Relaxed point defects in In2CdGeN4 (Pmn21)

Each is one defect in a periodic cell, named by the atoms that it adds and removes. Nearby atoms may have rearranged, and its site needn't be the most stable one. Unless it was free, the lattice is the bulk crystal's, which may come from another functional.

Ge in place of one N atom (Cd8Ge9In16N31, charge +2, atomic moments summing to 2.1 μB), relaxed in r2SCAN:
64
Lattice="6.9923 5.8775 -5.5825 6.9923 -5.8775 -5.5825 -6.9923 5.8775 -5.5825" pbc="T T T"
N 6.903 5.047 -14.476
In 8.706 3.981 -13.955
In 5.16 3.92 -13.913
N 6.973 1.178 -12.083
N 1.938 4.039 -11.904
N 3.543 0.72 -11.801
N 4.986 3.964 -11.78
N 8.944 3.972 -11.819
N 1.928 9.861 -11.788
N 10.469 0.769 -11.706
In 1.817 1.94 -11.651
N 3.459 6.654 -11.71
In 5.209 1.917 -11.158
In 8.739 1.93 -11.17
Ge 3.463 4.865 -11.18
Cd 6.977 4.866 -11.156
In 1.73 7.812 -11.154
N 3.493 -1.172 -9.303
N 10.481 -1.1 -9.287
N 3.491 4.824 -9.305
Ge 1.776 1.892 -9.056
N -1.601 1.913 -9.006
N 8.518 1.941 -9.026
N 5.503 1.967 -9.03
N -1.569 7.814 -9.024
N 1.504 7.815 -9.011
N 6.93 -0.711 -8.916
N 6.973 5.114 -8.922
N -0.067 5.195 -8.924
In 8.678 -1.845 -8.487
In 5.268 -1.952 -8.359
Cd 10.408 0.957 -8.374
Ge 7.011 1.075 -8.361
In -1.746 3.976 -8.358
In 5.224 3.995 -8.377
In 8.699 3.973 -8.351
Cd 3.482 6.915 -8.375
Ge -0.044 6.987 -8.361
Ge -0.263 0.89 -8.253
Cd 3.871 0.742 -8.215
In 1.735 4.351 -8.237
N 6.941 -4.752 -6.552
N 6.973 1.161 -6.5
N -0.072 1.099 -6.429
N 5.021 -1.915 -6.217
N -1.985 3.961 -6.225
N 4.998 3.984 -6.238
N 1.915 4.013 -6.138
N 3.495 0.752 -6.024
In 5.216 -3.963 -5.589
Ge 3.48 -1.074 -5.556
Cd 6.977 -0.928 -5.607
In -1.832 1.937 -5.564
In 1.735 1.921 -5.6
In 5.241 1.963 -5.574
Ge -3.518 4.83 -5.593
Ge 3.499 4.865 -5.56
Cd -0.084 4.989 -5.582
Cd 6.962 4.952 -5.596
N 3.477 -1.2 -3.702
N -1.563 1.918 -3.448
N 1.508 1.93 -3.42
Cd 3.503 0.899 -2.938
Ge -0.046 1.025 -2.837

Ge in place of one N atom (Cd8Ge9In16N31, charge +4, atomic moments summing to 0.7 μB), loosely relaxed in r2SCAN:
64
Lattice="6.9923 5.8775 -5.5825 6.9923 -5.8775 -5.5825 -6.9923 5.8775 -5.5825" pbc="T T T"
In 5.184 3.959 -14.094
In 8.802 3.959 -14.095
N 6.993 5.268 -13.974
N 6.993 1.159 -12.108
Ge 6.995 5.321 -12.043
N 5.201 4.067 -11.863
N 8.787 4.065 -11.864
N 3.459 0.741 -11.771
N 10.527 0.74 -11.772
N 2.057 4.026 -11.835
N 3.582 6.679 -11.736
N 1.983 9.833 -11.625
In 5.167 1.854 -11.294
In 8.818 1.853 -11.294
In 1.811 1.996 -11.231
Ge 3.587 4.889 -11.186
In 1.781 7.735 -11.157
Cd 6.993 3.68 -10.162
N 3.55 -1.039 -9.274
N 10.436 -1.039 -9.274
N 3.519 4.78 -9.325
N -1.585 2.016 -9.063
N 1.585 2.017 -9.061
N 5.505 2.037 -9.099
N 8.481 2.036 -9.099
N 0 5.19 -8.986
N -1.541 7.809 -9.021
N 1.542 7.809 -9.022
N 6.993 -0.701 -8.932
Ge 0 1.259 -8.634
N 6.993 5.08 -8.457
Cd 3.537 6.866 -8.461
In 5.285 -1.872 -8.38
In 8.701 -1.871 -8.381
Cd 3.535 1.019 -8.409
Cd 10.45 1.019 -8.41
Ge 6.993 1.081 -8.393
In -1.726 4.088 -8.423
In 1.727 4.089 -8.424
Ge 0.001 6.958 -8.39
In 5.077 3.999 -8.162
In 8.909 3.999 -8.162
N 6.993 -4.604 -6.459
N 6.992 1.179 -6.53
N 4.938 -1.851 -6.252
N -1.946 3.989 -6.274
N 1.947 3.989 -6.275
N 3.412 0.802 -6.152
N 5.012 3.956 -6.044
Cd 6.993 4.976 -5.88
In 5.182 -3.882 -5.65
Cd 6.993 -0.93 -5.66
Ge 3.407 -0.989 -5.603
In 5.213 1.859 -5.573
In -1.702 1.965 -5.597
In 1.704 1.966 -5.596
Cd 0.001 4.968 -5.606
Ge -3.448 4.857 -5.547
Ge 3.45 4.856 -5.547
N 3.474 -1.098 -3.742
N -1.506 1.948 -3.46
N 1.507 1.949 -3.46
Cd 3.456 0.989 -2.877
Ge 0.001 1.08 -2.755

Ge in place of one Cd atom (Cd7Ge9In16N32, charge +2), loosely relaxed in r2SCAN:
64
Lattice="6.9923 5.8775 -5.5825 6.9923 -5.8775 -5.5825 -6.9923 5.8775 -5.5825" pbc="T T T"
N 6.986 5.115 -14.471
In 5.233 3.97 -13.965
In 8.739 3.97 -13.965
N 6.986 1.119 -12.161
N 4.891 3.926 -11.823
N 9.082 3.926 -11.823
N 1.944 9.839 -11.834
N 3.463 0.772 -11.692
N 10.51 0.773 -11.691
N 1.667 4.118 -11.723
N 3.478 6.643 -11.727
In 1.717 1.919 -11.169
In 5.226 1.888 -11.167
In 8.746 1.888 -11.166
Cd 6.986 4.914 -11.232
In 1.775 7.81 -11.185
Ge 3.425 4.881 -11.142
N 3.51 -1.154 -9.305
N 10.463 -1.155 -9.306
N 3.466 4.742 -9.294
N -0.006 5.158 -9.236
N -1.529 1.918 -9.025
N 1.517 1.919 -9.026
N 5.469 1.903 -8.986
N 8.503 1.903 -8.986
N 6.987 5.126 -8.964
N -1.552 7.805 -9.049
N 1.539 7.805 -9.049
N 6.987 -0.768 -8.949
Ge -0.006 6.964 -8.454
In 5.274 -1.912 -8.398
In 8.699 -1.912 -8.397
Cd 3.478 0.941 -8.419
Cd 10.494 0.94 -8.421
Ge -0.005 1.039 -8.366
Ge 6.986 0.993 -8.382
In -1.731 3.958 -8.402
In 1.719 3.958 -8.403
In 5.253 3.978 -8.408
In 8.719 3.978 -8.407
Cd 3.488 6.83 -8.383
N 6.987 -4.75 -6.526
N -0.006 1.132 -6.498
N 6.985 0.882 -6.415
N -1.965 3.978 -6.264
N 1.955 3.978 -6.265
N 5.037 3.961 -6.252
N 5.312 -1.762 -6.141
N 3.501 0.765 -6.144
In 5.265 -3.96 -5.586
Ge 3.556 -0.997 -5.559
Ge 6.985 -0.87 -5.608
In -1.768 1.921 -5.594
In 1.756 1.921 -5.594
In 5.204 1.933 -5.602
Ge -3.508 4.836 -5.596
Ge 3.497 4.836 -5.597
Cd -0.005 4.93 -5.62
Cd 6.986 4.94 -5.589
N 3.514 -1.137 -3.711
N -1.545 1.921 -3.433
N 1.534 1.921 -3.433
Ge -0.005 1.038 -2.812
Cd 3.492 0.952 -2.801

Ge in place of one In atom (Cd8Ge9In15N32, charge +1), relaxed in r2SCAN:
64
Lattice="6.9923 5.8775 -5.5825 6.9923 -5.8775 -5.5825 -6.9923 5.8775 -5.5825" pbc="T T T"
N 6.992 5.13 -14.502
In 5.264 3.962 -13.963
In 8.714 3.961 -13.933
N 6.965 1.131 -12.069
N 5.054 3.965 -11.806
N 8.941 3.967 -11.784
N 1.936 9.833 -11.81
N 10.521 0.754 -11.694
N 1.989 3.747 -11.734
N 3.475 6.577 -11.692
N 3.295 0.867 -11.613
Ge 1.75 1.929 -11.163
In 5.204 1.922 -11.158
In 8.753 1.904 -11.168
Cd 6.997 4.987 -11.173
Ge 3.517 4.78 -11.132
In 1.757 7.78 -11.15
N 10.48 -1.16 -9.287
N 3.473 -1.131 -9.279
N 1.507 1.919 -9.256
N 3.514 4.719 -9.275
N -1.552 1.929 -9.019
N 5.461 1.906 -9.012
N 8.526 1.911 -9.014
N -1.538 7.78 -9.001
N 1.536 7.788 -8.995
N 7.012 -0.767 -8.887
N 0.005 5.116 -8.913
N 7.001 5.153 -8.864
In 5.249 -1.899 -8.383
In 8.734 -1.937 -8.351
Cd 10.482 0.931 -8.393
Cd 3.477 0.959 -8.413
Ge 6.998 1.036 -8.363
Ge -0.014 1.052 -8.433
In -1.743 3.98 -8.365
In 1.738 3.953 -8.408
In 5.279 3.958 -8.358
In 8.733 3.958 -8.385
Cd -3.499 6.834 -8.369
Cd 3.509 6.814 -8.39
Ge 0 6.912 -8.359
N 0.017 1.21 -6.563
N 7.001 1.109 -6.49
N 7.176 -4.615 -6.434
N 1.976 3.958 -6.259
N 5.024 -1.917 -6.233
N -2.014 4.023 -6.208
N 5.053 3.966 -6.207
N 3.496 0.754 -6.148
In 5.258 -3.949 -5.582
Ge 3.494 -1.039 -5.579
Cd 6.994 -0.974 -5.6
In -1.773 1.926 -5.592
In 1.779 1.921 -5.588
In 5.237 1.9 -5.578
Ge 3.504 4.828 -5.579
Ge -3.572 4.863 -5.553
Cd 0.01 4.922 -5.589
Cd 6.999 4.956 -5.603
N 3.497 -1.117 -3.705
N 1.563 1.921 -3.454
N -1.501 1.918 -3.411
Ge 0.056 1.074 -2.772

In in place of one N atom (Cd8Ge8In17N31, charge +2), loosely relaxed in r2SCAN:
64
Lattice="6.9923 5.8775 -5.5825 6.9923 -5.8775 -5.5825 -6.9923 5.8775 -5.5825" pbc="T T T"
N 7.035 5.246 -14.453
In 8.734 4.012 -13.973
In 5.28 4.093 -13.879
Cd 3.475 6.858 -13.896
N 6.993 1.146 -12.067
In 1.916 1.71 -12.036
N 1.899 3.896 -11.825
N 8.941 3.948 -11.835
N 1.936 9.834 -11.801
N 10.48 0.751 -11.696
N 4.973 3.944 -11.742
N 3.432 6.578 -11.617
In 5.192 1.885 -11.154
In 8.752 1.917 -11.15
Cd 6.986 4.873 -11.187
Ge 3.416 4.784 -11.149
In 1.733 7.8 -11.129
Cd -0.006 10.821 -11.124
In 2.222 2.367 -9.432
N 3.532 -1.204 -9.34
N 10.512 -1.089 -9.217
N 3.285 4.529 -9.242
N -1.577 1.929 -8.982
N 5.536 1.941 -9.016
N 8.552 1.901 -9.002
N 1.533 7.823 -8.985
N -1.499 7.976 -9.038
N 6.928 -0.745 -8.852
N 6.935 5.064 -8.941
N -0.153 5.272 -8.943
In 8.701 -1.832 -8.456
In 5.261 -2.028 -8.362
In -1.785 3.969 -8.357
In 5.201 3.957 -8.353
In 8.684 3.952 -8.362
Cd 3.453 6.816 -8.371
Ge -0.049 7.058 -8.352
Ge 7.034 1.057 -8.336
Ge -0.026 1.164 -8.274
Cd 3.894 0.666 -8.237
In 1.49 4.481 -7.935
N 6.917 -4.802 -6.551
N 6.991 1.131 -6.476
N 0.002 1.109 -6.41
N -3.291 6.457 -6.408
N 5.014 -1.945 -6.23
N -1.961 3.86 -6.225
N 5.007 3.997 -6.214
N 3.509 0.746 -6.047
N 1.916 4.004 -5.956
Ge 3.475 -1.1 -5.585
Cd 6.962 -0.965 -5.612
In -1.805 1.843 -5.584
In 5.265 1.975 -5.59
Ge -3.479 4.773 -5.634
In 5.234 -3.979 -5.549
In 1.754 1.892 -5.516
Ge 3.526 4.872 -5.488
Cd -0.176 4.99 -5.485
N 3.448 -1.216 -3.737
N -1.609 1.836 -3.455
N 1.518 1.885 -3.3
Cd 3.687 0.875 -3.075
Ge -0.102 0.961 -2.831

In in place of one N atom (Cd8Ge8In17N31, charge +4), loosely relaxed in r2SCAN:
64
Lattice="6.9923 5.8775 -5.5825 6.9923 -5.8775 -5.5825 -6.9923 5.8775 -5.5825" pbc="T T T"
N 7.056 5.148 -14.484
In 8.731 3.86 -13.858
In 5.233 3.952 -13.939
N 6.978 1.154 -12.061
In 1.766 2.116 -12.088
N 1.928 4.164 -11.949
N 5.006 3.974 -11.819
N 1.922 9.839 -11.772
N 10.47 0.761 -11.722
N 8.932 3.955 -11.744
N 3.502 6.665 -11.699
N 3.361 0.8 -11.503
In 5.217 1.932 -11.178
Ge 3.49 4.873 -11.195
Cd 6.973 4.887 -11.152
In 1.742 7.772 -11.171
In 8.746 1.894 -11.133
In 2.108 0.94 -9.53
N 10.538 -1.108 -9.335
N 3.466 4.707 -9.331
N 3.387 -0.997 -9.243
N 5.54 1.989 -9.059
N 6.887 -0.682 -8.951
N -1.539 1.945 -9.013
N 8.569 1.928 -8.993
N 1.516 7.769 -9.026
N -0.01 5.094 -8.894
N 6.971 5.14 -8.926
N -1.512 7.789 -8.937
In 8.688 -1.684 -8.553
In 5.23 -1.915 -8.355
Cd 10.472 0.958 -8.368
Ge 7.043 1.094 -8.371
In 5.241 4.001 -8.388
Cd 3.451 6.792 -8.389
In -1.746 3.98 -8.326
In 1.75 4.03 -8.349
In 8.684 3.971 -8.341
Ge 0.022 6.899 -8.328
Ge -0.278 0.943 -8.185
Cd 4.178 0.842 -7.89
N 6.924 -4.756 -6.521
N 6.955 1.159 -6.505
N -0.03 1.166 -6.404
N 4.999 -1.898 -6.208
N 1.953 3.947 -6.212
N -1.987 4.002 -6.184
N 5.027 3.971 -6.249
N 3.503 0.762 -5.876
In 5.193 -3.953 -5.595
Cd 6.946 -0.915 -5.585
Ge -3.535 4.797 -5.582
Ge 3.513 4.852 -5.613
Cd 6.957 4.936 -5.629
Cd -0.02 4.961 -5.624
Ge 3.469 -1.088 -5.497
In 1.756 1.935 -5.504
In -1.825 1.959 -5.537
In 5.306 2.004 -5.467
N 3.475 -1.189 -3.64
N -1.617 1.947 -3.421
N 1.497 1.983 -3.294
Cd 3.553 0.901 -2.957
Ge -0.113 1.032 -2.822

In in place of one N atom (Cd8Ge8In17N31, charge +6), loosely relaxed in r2SCAN:
64
Lattice="6.9923 5.8775 -5.5825 6.9923 -5.8775 -5.5825 -6.9923 5.8775 -5.5825" pbc="T T T"
N 6.969 5.049 -14.47
In 5.207 3.889 -13.877
In 8.737 3.926 -13.928
N 7.01 1.03 -12.135
In 2.108 1.7 -12.072
N 4.986 3.938 -11.751
N 8.957 3.955 -11.805
N 1.959 9.891 -11.777
N 10.346 0.671 -11.732
N 1.885 3.855 -11.735
N 3.46 6.568 -11.651
In 5.304 1.897 -11.17
In 8.693 1.919 -11.199
Cd 0.022 10.848 -11.158
Ge 3.453 4.774 -11.095
Cd 6.992 4.828 -11.076
In 1.789 7.861 -11.131
In 0.367 3.113 -10.365
N 3.462 -1.098 -9.263
N 10.495 -1.097 -9.182
N -1.066 2.077 -9.154
N 3.427 4.655 -9.235
N 8.518 1.97 -9.073
N -1.463 7.814 -9.072
N 5.449 1.991 -9.047
N -0.004 5.044 -8.998
N 1.569 7.766 -9.008
N 6.917 -0.683 -8.791
N 6.979 5.144 -8.831
In 5.217 -1.944 -8.363
In 8.646 -1.838 -8.437
Ge 6.985 1.161 -8.414
Cd 3.507 6.835 -8.423
Ge 0.023 6.927 -8.412
Cd 3.752 0.839 -8.281
Cd 10.25 0.903 -8.269
In 5.243 3.997 -8.33
In 8.714 3.979 -8.332
In -1.771 3.972 -8.214
Ge -0.237 0.779 -8.147
In 1.794 4.407 -7.99
N 6.999 1.464 -6.573
N 7.005 -4.614 -6.402
N 0.013 1.08 -6.398
N -3.22 6.47 -6.277
N 5.075 -2.005 -6.167
N 5.013 4.081 -6.188
N 3.538 0.718 -6.056
N -1.959 3.835 -6.124
N 1.917 3.904 -5.984
Cd 6.677 -0.472 -5.885
In 5.022 -4.124 -5.647
Ge 3.5 -1.118 -5.554
In 5.203 2.078 -5.599
In -1.795 1.821 -5.498
In 1.795 1.825 -5.465
Ge -3.473 4.777 -5.55
Ge 3.484 4.823 -5.459
Cd -0.103 4.928 -5.474
N 3.518 -1.292 -3.705
N -1.549 1.909 -3.38
N 1.585 1.892 -3.244
Cd 3.732 0.786 -3.045
Ge -0.051 1.041 -2.742

In in place of one N atom (Cd8Ge8In17N31, charge -2), loosely relaxed in r2SCAN:
64
Lattice="6.9923 5.8775 -5.5825 6.9923 -5.8775 -5.5825 -6.9923 5.8775 -5.5825" pbc="T T T"
N 6.818 4.98 -14.461
In 8.71 4.104 -13.97
In 5.13 3.912 -13.845
N 6.96 1.224 -12.056
N 1.973 4.045 -11.989
N 8.983 3.97 -11.824
N 1.939 9.849 -11.783
N 10.505 0.789 -11.692
N 4.963 3.936 -11.711
N 3.435 6.669 -11.692
In 1.85 1.929 -11.521
In 8.758 1.931 -11.172
Cd 0.059 4.922 -11.176
In 5.143 1.874 -11.112
Cd 6.979 4.84 -11.143
Ge 3.443 4.878 -11.15
In 1.74 7.824 -11.092
N 3.574 -1.33 -9.352
N 10.497 -1.103 -9.277
N 3.518 4.971 -9.288
N -1.674 1.855 -8.983
In 1.889 1.885 -8.962
N 8.562 1.916 -9.03
N 5.593 1.96 -9.019
N -1.606 7.837 -9.008
N 1.481 7.891 -8.96
N 6.957 -0.715 -8.905
N 6.977 5.059 -8.898
N -0.085 5.293 -8.936
In 8.698 -1.916 -8.553
In -1.66 3.922 -8.385
In 5.164 3.971 -8.398
Cd 3.479 6.989 -8.354
In 5.327 -1.99 -8.337
Ge -0.192 0.9 -8.305
Cd 10.42 0.935 -8.339
Ge 7.064 1.071 -8.348
In 8.712 3.94 -8.337
In 1.705 4.316 -8.259
Ge -0.071 7.043 -8.34
Cd 3.971 0.65 -8.183
N 6.985 -4.756 -6.594
N 7.004 1.165 -6.481
N -0.123 1.014 -6.406
N -1.945 3.922 -6.256
N -3.407 6.529 -6.338
N 5.068 -1.944 -6.197
N 5.002 3.995 -6.246
N 1.902 4.084 -6.063
N 3.574 0.712 -5.92
In 1.744 1.908 -5.785
In -1.818 1.906 -5.556
In 5.261 1.977 -5.557
Ge -3.473 4.805 -5.625
Cd -0.093 5.002 -5.588
Cd 6.973 4.976 -5.566
In 5.286 -3.992 -5.548
Ge 3.524 -1.106 -5.522
Ge 3.503 4.881 -5.542
N 3.507 -1.293 -3.681
N 1.513 1.882 -3.544
N -1.522 1.9 -3.443
Cd 3.482 0.857 -3.003
Ge -0.007 0.993 -2.869

In in place of one N atom (Cd8Ge8In17N31, charge +3, atomic moments summing to 0.6 μB), loosely relaxed in r2SCAN:
64
Lattice="6.9923 5.8775 -5.5825 6.9923 -5.8775 -5.5825 -6.9923 5.8775 -5.5825" pbc="T T T"
N 7.027 5.182 -14.469
In 8.737 3.983 -13.961
In 5.27 4.055 -13.88
Cd 3.459 6.871 -13.901
N 7.008 1.102 -12.086
In 1.878 1.683 -12.045
N 1.918 3.853 -11.753
N 8.948 3.934 -11.826
N 1.938 9.832 -11.81
N 10.448 0.71 -11.727
N 4.996 3.941 -11.742
N 3.442 6.578 -11.624
Cd 7.002 4.883 -11.195
In 5.233 1.888 -11.149
In 8.744 1.911 -11.141
Ge 3.451 4.792 -11.149
In 1.732 7.796 -11.144
Cd -0.007 10.789 -11.139
In 2.088 2.572 -9.447
N 3.515 -1.19 -9.328
N 10.513 -1.081 -9.191
N 3.309 4.523 -9.244
N -1.566 1.911 -9.005
N 5.499 1.926 -9.007
N 8.528 1.906 -9.001
N 6.936 5.067 -8.954
N 1.533 7.796 -8.994
N -1.527 7.942 -9.043
N -0.093 5.239 -8.935
N 6.945 -0.749 -8.84
In 5.258 -1.986 -8.356
In 8.704 -1.844 -8.435
In -1.74 3.956 -8.367
In 8.694 3.956 -8.373
Cd 3.52 6.906 -8.404
Ge -0.07 7.048 -8.375
Cd 3.78 0.724 -8.277
Ge -0.06 1.074 -8.31
Ge 7.013 1.052 -8.331
In 5.216 3.95 -8.339
In 1.629 4.785 -7.838
N 6.891 -4.824 -6.561
N 0.015 1.121 -6.456
N 6.988 1.119 -6.472
N -3.329 6.498 -6.307
N 5.018 -1.957 -6.225
N -1.971 3.878 -6.239
N 5.009 3.975 -6.201
N 3.498 0.731 -6.068
N 1.926 3.988 -5.951
In 5.208 -3.995 -5.57
Ge 3.482 -1.102 -5.583
Cd 6.96 -0.969 -5.607
In -1.793 1.858 -5.618
In 5.246 1.943 -5.601
Ge -3.49 4.769 -5.619
In 1.763 1.886 -5.526
Ge 3.538 4.843 -5.46
Cd -0.18 4.949 -5.463
N 3.477 -1.225 -3.73
N -1.573 1.882 -3.49
N 1.528 1.878 -3.296
Cd 3.674 0.848 -3.024
Ge -0.102 0.963 -2.847

In in place of one N atom (Cd8Ge8In17N31, charge +1, atomic moments summing to 0.6 μB), loosely relaxed in r2SCAN:
64
Lattice="6.9923 5.8775 -5.5825 6.9923 -5.8775 -5.5825 -6.9923 5.8775 -5.5825" pbc="T T T"
N 7 5.202 -14.462
In 8.735 4.021 -13.969
In 5.258 4.049 -13.877
Cd 3.467 6.825 -13.889
N 6.987 1.163 -12.071
N 1.915 3.98 -11.95
N 8.952 3.954 -11.829
N 1.934 9.836 -11.792
N 10.483 0.756 -11.719
In 1.869 1.817 -11.742
N 4.969 3.945 -11.742
N 3.439 6.599 -11.62
In 5.174 1.882 -11.157
In 8.755 1.918 -11.157
Ge 3.4 4.791 -11.17
Cd 6.98 4.864 -11.173
In 1.736 7.803 -11.128
Cd -0.011 10.835 -11.149
N 3.543 -1.21 -9.332
N 3.311 4.596 -9.269
N 10.525 -1.097 -9.249
In 2.122 2.165 -9.169
N -1.626 1.921 -8.993
N 5.591 1.941 -9.045
N 8.581 1.897 -9.009
N 1.522 7.827 -8.984
N -1.532 7.932 -9.022
N 6.944 -0.746 -8.871
N 6.939 5.061 -8.931
N -0.131 5.258 -8.945
In 8.71 -1.88 -8.517
In 5.286 -2.027 -8.358
In 5.188 3.938 -8.382
In 8.684 3.947 -8.355
In -1.775 3.97 -8.361
Cd 3.478 6.837 -8.397
Ge -0.059 7.047 -8.354
Ge -0.106 1.115 -8.278
Ge 7.066 1.053 -8.349
Cd 4.006 0.644 -8.176
In 1.566 4.522 -7.986
N 6.934 -4.784 -6.578
N 6.993 1.143 -6.485
N -0.046 1.082 -6.413
N -3.352 6.495 -6.382
N 5.028 -1.942 -6.22
N -1.967 3.884 -6.23
N 5.007 3.987 -6.237
N 3.538 0.729 -5.993
N 1.906 4.037 -5.982
In 5.243 -3.984 -5.565
Ge 3.488 -1.104 -5.554
Cd 6.999 -0.969 -5.624
In -1.813 1.867 -5.573
In 1.751 1.894 -5.617
In 5.269 1.974 -5.569
Ge -3.487 4.798 -5.629
Ge 3.534 4.875 -5.512
Cd -0.171 5 -5.503
N 3.454 -1.22 -3.71
N -1.581 1.847 -3.453
N 1.51 1.883 -3.421
Cd 3.571 0.904 -3.028
Ge -0.053 0.973 -2.85

In in place of one N atom (Cd8Ge8In17N31, charge +5, atomic moments summing to 0.6 μB), loosely relaxed in r2SCAN:
64
Lattice="6.9923 5.8775 -5.5825 6.9923 -5.8775 -5.5825 -6.9923 5.8775 -5.5825" pbc="T T T"
N 6.965 5.061 -14.455
In 5.215 3.876 -13.889
In 8.729 3.925 -13.935
N 7.008 1.073 -12.125
In 2.107 1.757 -12.118
N 4.976 3.928 -11.761
N 8.921 3.951 -11.805
N 1.939 9.878 -11.787
N 10.387 0.695 -11.709
N 1.871 3.895 -11.731
N 3.467 6.582 -11.689
In 8.703 1.912 -11.166
In 1.769 7.831 -11.167
In 5.295 1.893 -11.148
Ge 3.455 4.798 -11.115
Cd 6.973 4.843 -11.093
Cd 0.007 10.847 -11.148
In 0.6 2.832 -10.072
N 3.439 -1.071 -9.278
N 10.514 -1.09 -9.189
N 3.476 4.727 -9.248
N -1.317 2 -9.099
N -1.447 7.8 -9.088
N 5.454 1.982 -9.017
N 8.52 1.954 -9.031
N 1.564 7.77 -9.032
N 6.922 -0.69 -8.87
N 0.013 5.029 -8.948
N 6.983 5.168 -8.844
In 5.213 -1.887 -8.385
In 8.66 -1.784 -8.436
Ge 6.987 1.116 -8.383
Ge 0.038 6.918 -8.4
Cd 3.49 6.861 -8.393
Cd 3.66 0.894 -8.312
Cd 10.4 0.977 -8.346
In 5.262 4.004 -8.335
In 8.706 3.984 -8.345
In -1.79 3.987 -8.239
Ge -0.252 0.805 -8.145
In 1.856 4.307 -8.02
N 6.994 1.275 -6.533
N 7.012 -4.634 -6.387
N -0.009 1.105 -6.388
N -3.243 6.487 -6.291
N 5.011 -1.945 -6.228
N 5.023 4.035 -6.192
N 3.491 0.743 -6.076
N -1.98 3.857 -6.138
N 1.934 3.93 -5.985
In 5.05 -4.014 -5.687
Cd 6.808 -0.702 -5.748
Ge 3.466 -1.092 -5.586
In 5.226 2.004 -5.629
Ge -3.499 4.79 -5.564
In -1.817 1.846 -5.488
In 1.774 1.856 -5.457
Ge 3.513 4.834 -5.466
Cd -0.094 4.937 -5.535
N 3.495 -1.264 -3.731
N -1.56 1.941 -3.368
N 1.572 1.926 -3.238
Cd 3.732 0.801 -3.057
Ge -0.062 1.063 -2.738

In in place of one N atom (Cd8Ge8In17N31, charge -1, atomic moments summing to 0.6 μB), relaxed in r2SCAN:
64
Lattice="6.9923 5.8775 -5.5825 6.9923 -5.8775 -5.5825 -6.9923 5.8775 -5.5825" pbc="T T T"
N 6.827 4.969 -14.458
In 8.693 4.043 -13.97
In 5.139 3.887 -13.857
N 6.973 1.204 -12.067
N 1.957 4.037 -11.962
N 8.971 3.963 -11.828
N 1.935 9.849 -11.779
N 10.505 0.787 -11.683
N 4.961 3.933 -11.726
N 3.43 6.658 -11.707
In 1.855 1.908 -11.561
In 8.756 1.926 -11.166
Cd 0.041 4.926 -11.176
Ge 3.442 4.872 -11.158
In 5.162 1.879 -11.136
Cd 6.972 4.838 -11.147
In 1.736 7.813 -11.117
N 3.532 -1.224 -9.326
N 10.498 -1.114 -9.264
N 3.531 4.963 -9.294
N -1.637 1.871 -8.983
In 1.901 1.881 -8.994
N 8.565 1.921 -9.022
N 5.588 1.973 -9.035
N -1.581 7.798 -9.018
N 1.496 7.847 -8.982
N 6.944 -0.711 -8.901
N 6.985 5.077 -8.906
N -0.042 5.219 -8.912
In 8.69 -1.893 -8.527
In 5.302 -1.981 -8.353
Cd 10.44 0.937 -8.354
Ge 7.062 1.076 -8.351
In -1.69 3.931 -8.364
In 5.188 3.986 -8.396
Ge -0.182 0.883 -8.293
In 8.715 3.951 -8.34
Ge -0.05 6.996 -8.349
Cd 3.492 6.978 -8.347
Cd 4.027 0.676 -8.163
In 1.78 4.338 -8.202
N 6.97 -4.753 -6.593
N 6.986 1.163 -6.486
N -0.121 1.019 -6.402
N -3.392 6.531 -6.345
N 5.054 -1.928 -6.21
N -1.961 3.918 -6.232
N 4.998 3.993 -6.245
N 3.537 0.727 -5.967
N 1.899 4.088 -6.044
In 1.717 1.924 -5.736
In 5.279 -3.976 -5.552
In -1.83 1.891 -5.564
In 5.251 1.98 -5.558
Ge -3.486 4.817 -5.622
Cd -0.105 4.999 -5.576
Cd 6.969 4.978 -5.568
Ge 3.506 -1.099 -5.538
Ge 3.509 4.881 -5.527
N 3.504 -1.266 -3.695
N -1.536 1.914 -3.453
N 1.509 1.901 -3.516
Cd 3.48 0.87 -3
Ge -0.02 1.006 -2.866

In in place of one Cd atom (Cd7Ge8In17N32, charge +1), relaxed in r2SCAN:
64
Lattice="6.9923 5.8775 -5.5825 6.9923 -5.8775 -5.5825 -6.9923 5.8775 -5.5825" pbc="T T T"
N 6.994 5.126 -14.485
In 8.728 3.968 -13.95
In 5.261 3.968 -13.949
N 6.994 1.126 -12.097
N 1.883 4.003 -11.776
N 4.994 3.95 -11.801
N 8.995 3.951 -11.802
N 1.963 9.849 -11.813
N 3.497 0.757 -11.691
N 10.493 0.757 -11.692
N 3.487 6.63 -11.698
In 1.763 1.901 -11.155
In 5.237 1.904 -11.156
In 8.752 1.904 -11.157
Cd 6.994 4.926 -11.19
In 1.78 7.819 -11.159
Ge 3.482 4.843 -11.146
N 3.498 -1.146 -9.288
N 10.492 -1.146 -9.289
N 3.486 4.731 -9.285
N -1.528 1.919 -9.009
N 1.532 1.919 -9.009
N 5.468 1.911 -8.997
N 8.521 1.911 -8.997
N 0.002 5.132 -9.009
N -1.533 7.795 -9.015
N 1.537 7.795 -9.015
N 6.995 -0.763 -8.874
N 6.994 5.128 -8.917
In 5.253 -1.926 -8.388
In 8.736 -1.926 -8.388
Cd 3.497 0.942 -8.389
Cd 10.492 0.941 -8.389
Ge 0.002 1.043 -8.362
Ge 6.995 1.035 -8.361
In -1.733 3.958 -8.356
In 1.738 3.958 -8.356
In 5.262 3.972 -8.382
In 8.728 3.972 -8.382
Cd 3.495 6.818 -8.383
Ge 0.002 6.934 -8.383
N 6.995 -4.721 -6.501
N 0.002 1.138 -6.494
N 6.995 1.072 -6.458
N 5.114 -1.875 -6.194
N -1.956 3.964 -6.215
N 1.962 3.963 -6.215
N 5.035 3.97 -6.23
N 3.51 0.752 -6.115
In 5.234 -3.977 -5.573
Ge 3.515 -1.035 -5.563
In 6.994 -0.921 -5.614
In -1.761 1.905 -5.58
In 1.765 1.904 -5.581
In 5.218 1.94 -5.576
Ge -3.494 4.835 -5.575
Ge 3.5 4.835 -5.575
Cd 0.003 4.932 -5.577
Cd 6.995 4.947 -5.595
N 3.511 -1.147 -3.702
N -1.536 1.91 -3.428
N 1.54 1.91 -3.429
Cd 3.501 0.94 -2.8
Ge 0.002 1.044 -2.787
